Relaxed structures from a DFT study of TiSi2 (Fddd); C54 structure, axes b < a < c, in tension along [010]

They can include metastable forms, forms that only their symmetry keeps from distorting, and reference structures, such as a clean host or a free molecule. Many lattices were held, and may come from another functional.

The crystal (TiSi2), relaxed in r2SCAN with its tensile strain held at 1% and its other strains free:
{"group": "Fddd", "origin": 2, "cell": {"a": 4.829, "b": 8.23, "c": 8.5}, "sites": [["Si", "16f", 0.125, 0.2878, 0.125], ["Ti", "8b", 0.125, 0.125, 0.625]]}

The crystal (TiSi2), relaxed in r2SCAN with its tensile strain held at 2.5% and its other strains free:
{"group": "Fddd", "origin": 2, "cell": {"a": 4.901, "b": 8.223, "c": 8.477}, "sites": [["Si", "16f", 0.125, 0.2881, 0.125], ["Ti", "8b", 0.125, 0.125, 0.625]]}

The crystal (TiSi2), relaxed in r2SCAN with its tensile strain held at 5% and its other strains free:
{"group": "Fddd", "origin": 2, "cell": {"a": 5.021, "b": 8.221, "c": 8.44}, "sites": [["Si", "16f", 0.125, 0.2888, 0.125], ["Ti", "8b", 0.125, 0.125, 0.625]]}

The crystal (TiSi2), relaxed in r2SCAN with its tensile strain held at 7.5% and its other strains free:
{"group": "Fddd", "origin": 2, "cell": {"a": 5.14, "b": 8.225, "c": 8.403}, "sites": [["Si", "16f", 0.125, 0.2896, 0.125], ["Ti", "8b", 0.125, 0.125, 0.625]]}

The crystal (TiSi2), relaxed in r2SCAN with its tensile strain held at 10% and its other strains free:
{"group": "Fddd", "origin": 2, "cell": {"a": 5.26, "b": 8.232, "c": 8.363}, "sites": [["Si", "16f", 0.125, 0.2903, 0.125], ["Ti", "8b", 0.125, 0.125, 0.625]]}

The crystal (TiSi2), relaxed in r2SCAN with its tensile strain held at 12.5% and its other strains free:
{"group": "Fddd", "origin": 2, "cell": {"a": 5.379, "b": 8.237, "c": 8.331}, "sites": [["Si", "16f", 0.125, 0.2911, 0.125], ["Ti", "8b", 0.125, 0.125, 0.625]]}

The crystal (TiSi2), relaxed in r2SCAN with its tensile strain held at 15% and its other strains free:
{"group": "Fddd", "origin": 2, "cell": {"a": 5.499, "b": 8.246, "c": 8.295}, "sites": [["Si", "16f", 0.125, 0.2919, 0.125], ["Ti", "8b", 0.125, 0.125, 0.625]]}

The crystal (TiSi2), relaxed in r2SCAN with its tensile strain held at 17.5% and its other strains free:
{"group": "Fddd", "origin": 2, "cell": {"a": 5.618, "b": 8.253, "c": 8.258}, "sites": [["Si", "16g", 0.125, 0.125, 0.4567], ["Ti", "8a", 0.125, 0.125, 0.125]]}

The crystal (TiSi2), relaxed in r2SCAN with its tensile strain held at 22.5% and its other strains free:
{"group": "Fddd", "origin": 2, "cell": {"a": 5.857, "b": 8.181, "c": 8.232}, "sites": [["Si", "16g", 0.125, 0.125, 0.4527], ["Ti", "8a", 0.125, 0.125, 0.125]]}

The crystal (TiSi2), relaxed in r2SCAN with its tensile strain held at 20% and its other strains free:
{"group": "Fddd", "origin": 2, "cell": {"a": 5.738, "b": 8.218, "c": 8.246}, "sites": [["Si", "16g", 0.125, 0.125, 0.4548], ["Ti", "8a", 0.125, 0.125, 0.125]]}

The crystal (TiSi2), relaxed in PBEsol with its tensile strain held at 1% and its other strains free:
{"group": "Fddd", "origin": 2, "cell": {"a": 4.812, "b": 8.178, "c": 8.485}, "sites": [["Si", "16f", 0.125, 0.289, 0.125], ["Ti", "8b", 0.125, 0.125, 0.625]]}

The crystal (TiSi2), relaxed in PBEsol with its tensile strain held at 2.5% and its other strains free:
{"group": "Fddd", "origin": 2, "cell": {"a": 4.883, "b": 8.17, "c": 8.462}, "sites": [["Si", "16f", 0.125, 0.2894, 0.125], ["Ti", "8b", 0.125, 0.125, 0.625]]}

The crystal (TiSi2), relaxed in PBEsol with its tensile strain held at 5% and its other strains free:
{"group": "Fddd", "origin": 2, "cell": {"a": 5.002, "b": 8.162, "c": 8.424}, "sites": [["Si", "16f", 0.125, 0.29, 0.125], ["Ti", "8b", 0.125, 0.125, 0.625]]}

The crystal (TiSi2), relaxed in PBEsol with its tensile strain held at 7.5% and its other strains free:
{"group": "Fddd", "origin": 2, "cell": {"a": 5.121, "b": 8.16, "c": 8.385}, "sites": [["Si", "16f", 0.125, 0.2908, 0.125], ["Ti", "8b", 0.125, 0.125, 0.625]]}

The crystal (TiSi2), relaxed in PBEsol with its tensile strain held at 10% and its other strains free:
{"group": "Fddd", "origin": 2, "cell": {"a": 5.24, "b": 8.161, "c": 8.345}, "sites": [["Si", "16f", 0.125, 0.2916, 0.125], ["Ti", "8b", 0.125, 0.125, 0.625]]}

The crystal (TiSi2), relaxed in PBEsol with its tensile strain held at 12.5% and its other strains free:
{"group": "Fddd", "origin": 2, "cell": {"a": 5.359, "b": 8.161, "c": 8.312}, "sites": [["Si", "16f", 0.125, 0.2922, 0.125], ["Ti", "8b", 0.125, 0.125, 0.625]]}

The crystal (TiSi2), relaxed in PBEsol with its tensile strain held at 15% and its other strains free:
{"group": "Fddd", "origin": 2, "cell": {"a": 5.479, "b": 8.164, "c": 8.275}, "sites": [["Si", "16f", 0.125, 0.2928, 0.125], ["Ti", "8b", 0.125, 0.125, 0.625]]}

The crystal (TiSi2), relaxed in PBEsol with its tensile strain held at 17.5% and its other strains free:
{"group": "Fddd", "origin": 2, "cell": {"a": 5.598, "b": 8.167, "c": 8.234}, "sites": [["Si", "16f", 0.125, 0.2939, 0.125], ["Ti", "8b", 0.125, 0.125, 0.625]]}

The crystal (TiSi2), relaxed in PBEsol with its tensile strain held at 22.5% and its other strains free:
{"group": "Fddd", "origin": 2, "cell": {"a": 5.836, "b": 8.129, "c": 8.156}, "sites": [["Si", "16f", 0.125, 0.2971, 0.125], ["Ti", "8b", 0.125, 0.125, 0.625]]}

The crystal (TiSi2), relaxed in PBEsol with its tensile strain held at 20% and its other strains free:
{"group": "Fddd", "origin": 2, "cell": {"a": 5.717, "b": 8.148, "c": 8.195}, "sites": [["Si", "16f", 0.125, 0.2954, 0.125], ["Ti", "8b", 0.125, 0.125, 0.625]]}

The crystal (TiSi2), relaxed in RPBE with its tensile strain held at 1% and its other strains free:
{"group": "Fddd", "origin": 2, "cell": {"a": 4.882, "b": 8.311, "c": 8.586}, "sites": [["Si", "16f", 0.125, 0.2878, 0.125], ["Ti", "8b", 0.125, 0.125, 0.625]]}

The crystal (TiSi2), relaxed in RPBE with its tensile strain held at 2.5% and its other strains free:
{"group": "Fddd", "origin": 2, "cell": {"a": 4.955, "b": 8.303, "c": 8.563}, "sites": [["Si", "16f", 0.125, 0.2881, 0.125], ["Ti", "8b", 0.125, 0.125, 0.625]]}

The crystal (TiSi2), relaxed in RPBE with its tensile strain held at 5% and its other strains free:
{"group": "Fddd", "origin": 2, "cell": {"a": 5.075, "b": 8.296, "c": 8.528}, "sites": [["Si", "16f", 0.125, 0.2889, 0.125], ["Ti", "8b", 0.125, 0.125, 0.625]]}

The crystal (TiSi2), relaxed in RPBE with its tensile strain held at 7.5% and its other strains free:
{"group": "Fddd", "origin": 2, "cell": {"a": 5.196, "b": 8.297, "c": 8.485}, "sites": [["Si", "16f", 0.125, 0.2898, 0.125], ["Ti", "8b", 0.125, 0.125, 0.625]]}

The crystal (TiSi2), relaxed in RPBE with its tensile strain held at 10% and its other strains free:
{"group": "Fddd", "origin": 2, "cell": {"a": 5.317, "b": 8.298, "c": 8.447}, "sites": [["Si", "16f", 0.125, 0.2905, 0.125], ["Ti", "8b", 0.125, 0.125, 0.625]]}

The crystal (TiSi2), relaxed in RPBE with its tensile strain held at 12.5% and its other strains free:
{"group": "Fddd", "origin": 2, "cell": {"a": 5.438, "b": 8.296, "c": 8.416}, "sites": [["Si", "16f", 0.125, 0.2908, 0.125], ["Ti", "8b", 0.125, 0.125, 0.625]]}

The crystal (TiSi2), relaxed in RPBE with its tensile strain held at 15% and its other strains free:
{"group": "Fddd", "origin": 2, "cell": {"a": 5.559, "b": 8.305, "c": 8.372}, "sites": [["Si", "16f", 0.125, 0.2918, 0.125], ["Ti", "8b", 0.125, 0.125, 0.625]]}

The crystal (TiSi2), relaxed in RPBE with its tensile strain held at 17.5% and its other strains free:
{"group": "Fddd", "origin": 2, "cell": {"a": 5.68, "b": 8.31, "c": 8.332}, "sites": [["Si", "16f", 0.125, 0.2931, 0.125], ["Ti", "8b", 0.125, 0.125, 0.625]]}

The crystal (TiSi2), relaxed in RPBE with its tensile strain held at 22.5% and its other strains free:
{"group": "Fddd", "origin": 2, "cell": {"a": 5.921, "b": 8.26, "c": 8.263}, "sites": [["Si", "16g", 0.125, 0.125, 0.4538], ["Ti", "8a", 0.125, 0.125, 0.125]]}

The crystal (TiSi2), relaxed in RPBE with its tensile strain held at 20% and its other strains free:
{"group": "Fddd", "origin": 2, "cell": {"a": 5.8, "b": 8.287, "c": 8.297}, "sites": [["Si", "16f", 0.125, 0.2945, 0.125], ["Ti", "8b", 0.125, 0.125, 0.625]]}
